Relaxed structures from a DFT study of a free-standing (101) film of 6 cation layers cut from tetragonal (P42/nmc) HfO2; indexed on a 3.6 × 3.6 × 5.2 Å cell, bare, doped with 2 Al for Hf and 1 O vacancy per 45 Å² cell

They can include metastable forms, forms that only their symmetry keeps from distorting, and reference structures, such as a clean host or a free molecule. Many lattices were held, and may come from another functional. Learned potentials proposed many of the starting structures, and made any amorphous part.

A film (2 Al, 22 Hf and 47 O atoms), relaxed in r2SCAN+rVV10:
71
Lattice="7.1306 0 0 3.5653 6.2695 0 0 0 30.8" pbc="T T F"
O 0.119 0.171 7.008
O 3.677 0.169 7.017
O 5.46 3.595 7.198
O 9.018 3.597 7.196
Hf 3.674 4.545 7.832
Hf 7.241 4.541 7.831
Hf 1.886 1.321 7.926
Hf 5.451 1.328 7.928
O 3.671 2.227 8.499
O 7.237 2.215 8.513
O 5.455 5.711 8.735
O 9.033 5.715 8.732
O 3.675 4.343 9.899
O 7.249 4.343 9.891
O 1.896 1.56 10.134
O 5.447 1.56 10.133
Hf 3.671 2.459 10.73
Hf 7.236 2.453 10.731
Hf 5.451 5.563 10.782
Hf 9.021 5.56 10.78
O 0.105 0.177 11.348
O 3.671 0.153 11.376
O 5.468 3.675 11.612
O 9.022 3.672 11.621
O 3.7 2.266 12.803
O 7.238 2.269 12.816
O 5.437 5.796 13.094
O 9.031 5.801 13.104
Hf 3.664 0.394 13.674
Hf 7.237 0.407 13.7
Hf 5.449 3.523 13.677
Hf 9.004 3.536 13.689
O 3.667 4.348 14.308
O 7.224 4.398 14.252
O 1.908 1.661 14.542
O 5.475 1.661 14.576
O 0.174 0.213 15.742
O 3.675 0.222 15.738
O 8.96 3.791 16.024
O 5.486 3.797 16.056
Hf 1.879 1.508 16.589
Hf 5.416 1.55 16.622
Hf 3.65 4.588 16.627
Hf 7.22 4.666 16.651
O 3.64 2.412 17.038
O 7.236 2.304 17.281
O 9.045 5.906 17.452
O 5.52 5.961 17.557
O 3.738 4.463 18.693
O 7.248 4.466 18.745
O 5.337 1.842 18.979
O 1.943 1.806 19.115
Hf 7.165 2.566 19.545
Hf 9.051 5.749 19.456
Hf 5.426 5.808 19.59
Hf 3.634 2.701 19.929
O 7.156 0.365 20.149
O 3.794 0.265 20.272
O 9.259 4.139 20.639
O 5.344 3.95 20.668
O 7.496 2.501 21.505
O 1.919 0.035 21.814
O 3.312 2.243 21.89
Al 3.699 0.422 22.118
Al 5.425 4.579 22.351
O 5.36 0.63 22.624
Hf 7.298 0.789 22.613
Hf 8.937 3.572 22.636
O 7.174 4.841 22.81
O 3.767 4.802 23.016
O 1.171 2.059 23.792

A film (2 Al, 22 Hf and 47 O atoms), relaxed in r2SCAN+rVV10:
71
Lattice="7.1306 0 0 3.5653 6.2695 0 0 0 31.1" pbc="T T F"
O 4.143 5.805 7.015
O 3.624 0.133 7.112
O 8.754 3.322 7.232
O 5.398 3.296 7.639
Hf 1.71 0.946 7.892
Hf 3.386 4.206 7.974
Hf 7.168 4.452 8.023
Hf 5.077 1.278 8.224
O 8.964 5.532 8.688
O 7.116 1.478 8.809
O 3.306 2.149 8.778
O 5.847 5.72 9.164
O 7.625 3.822 9.916
O 3.632 4.375 9.993
O 5.091 1.284 10.298
Hf 8.844 5.355 10.839
O 1.794 1.41 10.941
Hf 6.958 2.154 10.933
Hf 3.493 2.5 11.029
Hf 5.176 5.57 11.121
O 5.393 3.55 11.617
O 6.883 0.115 11.653
O 7.146 5.742 11.794
O 2.265 3.809 12.084
O 4.062 1.853 12.9
O 7.193 2.351 12.97
O 5.12 5.611 13.285
Hf 5.303 3.391 13.785
Hf 3.407 0.175 13.913
O 8.946 5.737 13.872
Hf 7.088 0.511 14.026
Hf 8.785 3.625 14.072
O 1.866 1.611 14.605
O 6.93 4.383 14.567
O 3.611 3.853 14.735
O 5.821 1.854 15.074
O 3.624 0.277 15.945
O 4.01 6.227 15.931
O 8.73 3.73 16.271
Hf 1.802 1.456 16.717
O 5.438 3.833 16.846
Hf 3.467 4.472 16.941
Hf 5.338 1.7 17.071
Hf 7.139 4.826 17.061
O 3.476 2.394 17.302
O 7.292 2.071 17.728
O 9.029 5.968 17.688
O 5.757 6.194 18.029
O 3.455 4.378 18.977
O 7.381 4.498 19.132
O 5.292 1.996 19.294
O 2.063 1.965 19.827
Hf 9.155 5.736 19.753
Hf 7.218 2.55 19.887
Hf 5.664 6.11 20.031
O 7.262 0.418 20.25
Hf 3.77 2.863 20.481
O 3.997 0.35 20.788
O 5.252 4.339 21.025
O 9.337 4.305 21.23
O 6.935 2.488 21.837
O 1.976 0.353 22.292
O 3.692 2.419 22.447
Al 3.873 0.601 22.613
Al 5.501 4.81 22.736
Hf 7.446 1.157 23.144
Hf 9.201 4.272 23.208
O 7.199 5.049 23.217
O 5.55 0.325 23.253
O 3.987 5.016 23.622
O 8.416 2.602 24.085

A film (2 Al, 22 Hf and 47 O atoms), relaxed in r2SCAN+rVV10:
71
Lattice="7.1306 0 0 3.5653 6.2695 0 0 0 30.9" pbc="T T F"
O 4.034 5.878 6.995
O 3.514 0.209 7.089
O 8.644 3.394 7.211
O 5.288 3.369 7.621
Hf 1.602 1.02 7.87
Hf 3.276 4.28 7.952
Hf 7.058 4.526 8.001
Hf 4.966 1.351 8.203
O 8.853 5.605 8.665
O 7.006 1.549 8.789
O 3.196 2.224 8.758
O 5.741 5.795 9.143
O 7.518 3.895 9.893
O 3.522 4.453 9.971
O 4.979 1.354 10.276
Hf 8.734 5.427 10.82
O 1.683 1.483 10.921
Hf 6.846 2.228 10.907
Hf 3.382 2.574 11.007
Hf 5.064 5.643 11.099
O 6.77 0.193 11.638
O 5.282 3.621 11.588
O 7.036 5.809 11.775
O 9.293 3.884 12.065
O 3.96 1.918 12.872
O 7.084 2.439 12.944
O 5.006 5.674 13.254
Hf 5.191 3.463 13.757
Hf 3.291 0.253 13.893
O 8.837 5.802 13.868
Hf 6.982 0.585 13.996
Hf 8.656 3.688 14.054
O 1.748 1.676 14.578
O 6.802 4.469 14.565
O 3.495 3.894 14.714
O 5.728 1.927 15.043
O 3.527 0.392 15.92
O 3.954 6.261 15.881
O 8.593 3.765 16.229
Hf 1.658 1.513 16.721
O 5.311 3.893 16.854
Hf 3.326 4.54 16.879
Hf 5.171 1.754 17.02
Hf 7.019 4.901 17.013
O 3.315 2.478 17.336
O 8.94 6.026 17.587
O 7.126 2.062 17.71
O 2.168 0.016 18.069
O 3.384 4.525 18.919
O 7.496 4.428 18.969
O 5.073 1.921 19.236
Hf 8.992 5.791 19.674
O 1.85 2.08 19.909
Hf 6.932 2.669 19.871
Hf 5.402 6.25 20.087
O 7.04 0.582 20.197
Hf 3.593 2.954 20.296
O 5.347 4.251 20.643
O 3.832 0.207 20.815
O 9.45 4.416 21.247
O 6.84 2.726 21.899
O 1.556 0.101 22.221
O 4.043 2.414 22.216
Al 4.305 0.653 22.538
Hf 5.597 4.375 22.708
Al 7.521 1.346 22.867
O 5.982 0.412 23.103
Hf 9.303 4.255 23.237
O 7.39 5.288 23.287
O 8.538 2.523 23.766
O 4.055 4.439 23.905

A film (2 Al, 22 Hf and 47 O atoms), relaxed in r2SCAN+rVV10:
71
Lattice="7.1306 0 0 3.5653 6.2695 0 0 0 30.3" pbc="T T F"
O 3.579 0.21 6.993
O 7.138 0.21 6.988
O 5.357 3.637 7.175
O 8.918 3.634 7.178
Hf 3.574 4.584 7.812
Hf 7.137 4.584 7.806
Hf 1.787 1.369 7.907
Hf 5.351 1.362 7.905
O 3.572 2.264 8.483
O 7.135 2.257 8.489
O 5.352 5.755 8.711
O 8.927 5.752 8.713
O 3.58 4.382 9.879
O 7.135 4.385 9.869
O 1.791 1.6 10.112
O 5.351 1.599 10.115
Hf 3.57 2.495 10.715
Hf 7.136 2.499 10.705
Hf 5.354 5.596 10.757
Hf 8.919 5.605 10.761
O 3.569 0.197 11.344
O 7.139 0.207 11.342
O 5.363 3.711 11.602
O 8.916 3.717 11.589
O 3.552 2.3 12.786
O 7.162 2.304 12.788
O 5.348 5.845 13.082
O 8.927 5.85 13.062
Hf 7.133 0.444 13.647
Hf 3.576 0.428 13.666
Hf 5.361 3.591 13.677
Hf 8.912 3.552 13.652
O 3.558 4.413 14.246
O 7.15 4.43 14.219
O 5.358 1.716 14.521
O 1.793 1.689 14.566
O 3.66 0.24 15.725
O 7.058 0.243 15.729
O 5.357 3.919 15.968
O 8.917 3.851 16.029
Hf 5.362 1.447 16.55
Hf 1.808 1.628 16.62
Hf 3.568 4.674 16.57
Hf 7.123 4.669 16.7
O 3.649 2.399 17.148
O 7.098 2.392 17.073
O 5.421 6.067 17.507
O 8.852 5.919 17.655
O 3.655 4.549 18.625
O 1.757 2.334 18.746
O 6.807 4.284 18.713
O 5.461 1.873 18.939
Al 7.168 2.561 19.16
Al 5.528 0.055 19.392
Hf 3.622 2.654 19.368
Hf 5.349 5.565 19.484
O 7.277 0.617 19.824
O 3.674 0.369 19.866
O 4.888 3.881 20.58
O 7.35 2.889 21.036
O 9.109 5.698 21.222
O 2.944 2.327 21.329
O 5.358 6.066 21.717
Hf 3.799 0.452 21.906
Hf 7.22 1.061 21.913
Hf 8.946 3.68 22.402
Hf 5.394 3.907 22.435
O 5.337 1.749 22.595
O 7.23 4.877 22.95
O 3.608 4.275 23.191
O 8.225 2.078 23.312

A film (2 Al, 22 Hf and 47 O atoms), relaxed in r2SCAN+rVV10:
71
Lattice="7.1306 0 0 3.5653 6.2695 0 0 0 30.4" pbc="T T F"
O 3.591 0.247 7.025
O 7.155 0.25 7.028
O 5.388 3.677 7.211
O 8.957 3.671 7.215
Hf 3.606 4.622 7.845
Hf 7.169 4.623 7.848
Hf 1.835 1.408 7.944
Hf 5.406 1.399 7.942
O 3.616 2.295 8.526
O 7.175 2.303 8.522
O 5.381 5.793 8.748
O 8.942 5.793 8.751
O 3.594 4.423 9.907
O 7.166 4.422 9.915
O 1.827 1.643 10.147
O 5.399 1.633 10.156
Hf 3.615 2.535 10.738
Hf 7.177 2.535 10.756
Hf 5.4 5.635 10.793
Hf 8.961 5.642 10.803
O 3.608 0.248 11.377
O 7.188 0.235 11.386
O 5.378 3.751 11.628
O 8.945 3.752 11.636
O 3.592 2.339 12.82
O 7.147 2.341 12.835
O 5.419 5.869 13.117
O 8.949 5.909 13.097
Hf 3.619 0.492 13.693
Hf 7.188 0.451 13.697
Hf 5.405 3.621 13.705
Hf 8.989 3.584 13.699
O 3.61 4.477 14.208
O 7.216 4.455 14.307
O 1.81 1.708 14.574
O 5.343 1.764 14.599
O 7.066 0.261 15.747
O 3.607 0.289 15.811
O 8.998 3.849 16.027
O 5.41 4.018 15.965
Hf 5.419 1.446 16.614
Hf 1.878 1.638 16.642
Hf 7.214 4.666 16.565
Hf 3.686 4.699 16.761
O 3.711 2.478 17.078
O 7.12 2.454 17.172
O 8.971 5.831 17.57
O 5.191 6.153 17.603
O 1.935 2.368 18.713
O 6.846 4.6 18.717
O 3.998 4.347 18.833
O 5.3 1.802 18.929
Al 3.663 2.596 19.196
Al 5.281 5.656 19.347
Hf 7.218 2.639 19.373
Hf 8.587 5.901 19.533
O 7.308 0.458 19.873
O 3.285 0.573 19.902
O 8.484 4.054 20.483
O 3.769 2.804 21.068
O 5.336 5.455 21.293
O 6.575 2.445 21.382
O 8.829 6.237 21.654
Hf 7.287 0.407 21.889
Hf 3.511 1.045 22.018
Hf 5.284 3.655 22.442
Hf 8.792 3.883 22.385
O 1.647 1.724 22.626
O 3.436 4.827 22.942
O 7.078 4.412 23.19
O 4.545 2.047 23.375

A film (2 Al, 22 Hf and 47 O atoms), relaxed in r2SCAN+rVV10:
71
Lattice="7.1306 0 0 3.5653 6.2695 0 0 0 30.3" pbc="T T F"
O 7.655 5.965 6.997
O 7.132 0.297 7.091
O 5.133 3.481 7.213
O 8.908 3.455 7.621
Hf 5.222 1.105 7.876
Hf 6.895 4.367 7.954
Hf 3.547 4.613 8.001
Hf 1.455 1.438 8.205
O 5.342 5.691 8.666
O 3.495 1.636 8.792
O 6.815 2.313 8.762
O 9.361 5.879 9.147
O 4.01 3.98 9.894
O 7.141 4.544 9.973
O 1.468 1.435 10.275
Hf 5.223 5.51 10.822
O 5.301 1.565 10.926
Hf 3.332 2.317 10.904
Hf 7.002 2.66 11.011
Hf 8.68 5.724 11.105
O 8.899 3.701 11.588
O 3.254 0.285 11.651
O 3.524 5.888 11.779
O 5.789 3.969 12.066
O 7.59 1.992 12.868
O 3.578 2.543 12.939
O 8.621 5.743 13.254
Hf 8.81 3.539 13.778
Hf 6.905 0.335 13.886
O 5.323 5.871 13.88
Hf 3.461 0.679 13.971
Hf 5.133 3.756 14.059
O 5.354 1.732 14.568
O 3.286 4.569 14.593
O 7.103 3.93 14.715
O 2.239 2.002 15.038
O 3.999 0.049 15.852
O 7.146 0.541 15.925
O 5.09 3.801 16.205
Hf 5.279 1.529 16.723
O 8.885 3.943 16.824
Hf 6.911 4.662 16.856
Hf 1.606 1.791 17.029
Hf 3.501 4.968 16.995
O 6.845 2.565 17.556
O 5.343 6.12 17.647
O 3.608 2.001 17.682
O 9.372 6.267 18.071
O 4.162 4.334 18.803
O 6.949 4.78 18.869
O 1.6 2.141 19.088
Al 5.418 5.65 19.605
Hf 3.44 2.664 19.723
Hf 7.039 2.995 19.749
O 5.387 1.782 19.895
Al 9.345 6.189 19.881
O 9.143 4.328 20.281
O 0.369 0.192 20.474
O 3.052 0.553 20.542
O 5.604 4.276 20.888
O 7.612 2.706 21.757
O 8.943 6.175 21.768
O 3.441 2.8 21.896
Hf 9.005 4.202 22.269
Hf 3.619 0.797 22.427
Hf 7.19 0.809 22.442
Hf 5.388 3.891 22.75
O 7.163 4.924 23.157
O 3.676 4.988 23.167
O 1.842 0.848 23.303
O 5.51 1.916 23.28

A film (2 Al, 22 Hf and 47 O atoms), relaxed in r2SCAN+rVV10:
71
Lattice="7.1306 0 0 3.5653 6.2695 0 0 0 30" pbc="T T F"
O 3.565 0.452 6.985
O 7.132 0.385 7.106
O 5.286 3.773 7.163
O 8.978 3.772 7.163
Hf 3.567 4.717 7.785
Hf 1.797 1.519 7.927
Hf 5.337 1.52 7.928
Hf 7.132 4.734 7.876
O 7.131 2.552 8.4
O 3.567 2.409 8.628
O 5.468 5.868 8.708
O 8.795 5.869 8.707
O 3.566 4.633 9.838
O 7.133 4.513 10.017
O 1.673 1.68 10.092
O 5.461 1.679 10.094
Hf 3.567 2.648 10.733
Hf 7.132 2.626 10.723
Hf 5.307 5.694 10.769
Hf 8.957 5.695 10.769
O 3.566 0.476 11.136
O 7.133 0.26 11.542
O 5.176 3.783 11.589
O 9.088 3.783 11.589
O 7.132 2.547 12.758
Al 3.567 0.523 12.968
O 3.567 2.287 12.951
O 5.598 5.921 13.013
O 8.667 5.922 13.011
Hf 7.132 0.49 13.691
Hf 5.352 3.618 13.709
Hf 8.912 3.618 13.709
O 3.567 4.667 13.938
O 1.564 1.693 14.539
O 5.569 1.693 14.54
O 7.133 4.399 14.508
O 7.132 0.166 15.916
O 5.088 3.811 15.933
O 9.176 3.81 15.934
Al 3.567 4.679 16.421
Hf 1.706 1.575 16.538
Hf 5.428 1.575 16.538
Hf 7.132 4.582 16.532
O 3.567 2.069 17.138
O 7.132 2.582 17.051
O 5.775 5.984 17.193
O 8.49 5.984 17.193
O 3.567 4.61 18.244
O 7.133 4.497 18.698
O 1.668 1.668 18.756
O 5.466 1.667 18.756
Hf 3.567 2.622 19.264
Hf 5.373 5.727 19.301
Hf 8.891 5.727 19.301
Hf 7.132 2.612 19.396
O 3.567 0.463 19.886
O 7.132 0.24 20.04
O 5.202 3.792 20.131
O 9.063 3.792 20.132
O 3.568 2.454 21.384
O 7.133 2.479 21.369
O 5.423 5.861 21.525
O 8.842 5.861 21.525
Hf 7.131 0.471 22.144
Hf 3.566 0.586 22.129
Hf 5.356 3.608 22.22
Hf 8.909 3.608 22.22
O 7.133 4.489 22.927
O 3.567 4.62 22.863
O 1.758 1.66 23.014
O 5.38 1.659 23.015

A film (2 Al, 22 Hf and 47 O atoms), relaxed in r2SCAN+rVV10:
71
Lattice="7.1306 0 0 3.5653 6.2695 0 0 0 30.2" pbc="T T F"
O 5.392 4.271 7.02
O 3.535 0.685 7.33
O 8.985 3.67 7.344
O 7.275 0.661 7.366
Hf 1.849 1.715 7.957
Hf 3.713 4.786 8.062
Hf 7.084 4.78 8.051
Hf 5.408 1.459 8.179
O 8.936 5.807 8.698
O 3.941 2.805 8.768
O 6.869 2.821 8.756
O 5.432 5.787 8.991
O 1.812 1.98 9.953
O 3.456 4.766 10.249
O 5.475 1.457 10.339
O 7.369 4.683 10.256
Hf 3.574 2.671 10.893
Hf 7.221 2.702 10.909
Hf 5.391 5.676 10.999
Hf 8.932 5.737 10.981
O 3.398 0.55 11.51
O 5.403 3.735 11.502
O 7.464 0.663 11.702
O 9.036 3.563 11.972
O 3.982 2.376 12.875
O 8.917 5.943 13.055
O 7.098 2.836 13.265
O 5.55 5.603 13.327
Hf 3.598 0.618 13.731
Hf 7.094 0.784 13.728
Hf 5.217 3.629 13.83
Al 8.896 3.497 13.9
O 1.915 1.739 14.401
O 3.359 4.239 14.425
O 5.352 1.597 14.673
O 0.21 0.233 15.59
O 8.394 3.932 15.666
O 3.465 0.11 15.827
O 5.53 3.922 15.881
Hf 3.495 4.659 16.515
Hf 1.701 1.379 16.587
Al 7.039 4.69 16.562
Hf 5.247 1.468 16.688
O 3.465 2.521 16.919
O 7.051 2.149 17.283
O 9.124 5.879 17.378
O 5.069 5.829 17.482
O 7.147 4.511 18.383
O 3.452 4.418 18.715
O 1.817 1.667 18.792
O 5.147 1.646 18.853
Hf 7.071 2.596 19.376
Hf 8.843 5.635 19.449
Hf 3.469 2.576 19.48
Hf 5.241 5.662 19.492
O 7.061 0.388 20.015
O 3.469 0.187 20.164
O 8.715 3.73 20.301
O 5.402 3.758 20.262
O 3.513 2.415 21.467
O 7.03 2.398 21.508
O 5.196 5.817 21.73
O 8.898 5.838 21.668
Hf 3.487 0.442 22.281
Hf 7.035 0.553 22.273
Hf 5.262 3.555 22.359
Hf 8.843 3.556 22.384
O 7.063 4.556 23.002
O 3.475 4.417 23.068
O 1.74 1.639 23.16
O 5.243 1.621 23.18

A film (2 Al, 22 Hf and 47 O atoms), relaxed in r2SCAN+rVV10:
71
Lattice="7.1306 0 0 3.5653 6.2695 0 0 0 30.5" pbc="T T F"
O 10.274 6.245 7.002
O 5.48 4.19 7.202
O 9.157 3.618 7.408
O 3.609 0.323 7.462
Hf 7.292 4.448 7.981
Hf 5.501 1.115 8.115
Hf 3.768 4.701 8.066
Hf 2.094 1.657 8.213
O 7.209 2.295 8.217
O 3.947 2.515 8.749
O 8.955 5.603 9.104
O 4.993 6.153 9.131
O 6.742 4.261 9.915
O 1.976 2.175 10.224
O 5.659 1.588 10.321
O 3.697 4.482 10.502
Hf 3.889 2.488 10.916
Hf 5.524 5.53 11.041
Hf 9.314 5.84 11.082
Hf 7.338 2.624 11.165
O 3.773 0.312 11.5
O 0.372 0.555 11.632
O 8.479 4.165 11.887
O 5.51 3.577 12.01
O 3.127 2.33 12.901
O 5.469 5.907 13.295
O 9.412 6.003 13.308
O 7.473 2.392 13.353
Al 0.341 0.572 13.659
Hf 3.867 0.558 13.768
Hf 9.106 3.804 13.817
Hf 5.712 3.799 14.076
O 7.42 4.87 14.475
O 5.222 1.877 14.583
O 3.781 4.251 14.65
O 0.548 0.517 15.462
O 3.314 0.765 15.757
O 8.627 3.277 15.814
O 5.872 3.849 16.178
Al 7.552 4.625 16.464
Hf 5.196 1.678 16.632
Hf 3.753 4.939 16.592
O 9.015 5.819 16.561
Hf 1.767 1.532 16.812
O 3.608 2.904 17.25
O 5.216 5.858 17.619
O 6.939 1.898 17.655
O 7.677 4.475 18.32
O 4.621 1.183 18.706
O 3.24 4.866 18.842
O 1.903 1.655 18.981
Hf 3.521 2.856 19.404
Hf 7.161 2.796 19.471
O 5.399 3.778 19.616
Hf 8.673 5.76 19.635
Hf 5.007 5.866 19.623
O 6.883 0.773 20.212
O 8.819 3.643 20.505
O 6.799 6.068 20.589
O 3.942 2.314 21.347
O 6.767 2.76 21.73
O 4.504 5.367 21.717
O 8.899 5.746 21.838
Hf 6.887 0.791 22.289
Hf 3.521 0.533 22.486
Hf 8.545 3.745 22.525
Hf 4.951 3.603 22.61
O 1.655 1.504 22.865
O 6.868 4.818 23.257
O 5.187 1.48 23.397
O 3.169 3.848 23.498
